Relaxed structures from a DFT study of gaseous BH(AsH3); name: (arsine)hydridoboron

They can include metastable forms and fragments. An ion may have rearranged or come apart. Learned potentials proposed many of the starting structures.

The neutral form of BH(AsH3) (1 As, 1 B and 4 H atoms, triplet), relaxed in ωB97X-D3(BJ):
6
pbc="F F F"
B 0.853 -0.321 -1.232
H 0.544 -1.141 -2.036
As -0.109 0.194 0.362
H -1.507 0.784 0.292
H 0.587 1.277 1.126
H -0.369 -0.793 1.488

The cation of BH(AsH3) (1 As, 1 B and 4 H atoms, charge +1, doublet), relaxed in ωB97X-D3(BJ):
6
pbc="F F F"
B 0.209 -0.808 0.113
H -0.347 -1.844 0.052
As -0.851 0.936 0.418
H 0.073 2.063 0.001
H -0.405 0.086 -0.911
H 1.321 -0.432 0.326

The anion of BH(AsH3) (1 As, 1 B and 4 H atoms, charge -1, doublet), relaxed in ωB97X-D3(BJ):
6
pbc="F F F"
B 0.486 -0.813 -0.315
H 1.317 -1.542 0.172
As 0.043 0.854 0.755
H -0.261 1.889 -0.338
H -1.47 0.734 1.044
H -0.114 -1.121 -1.317
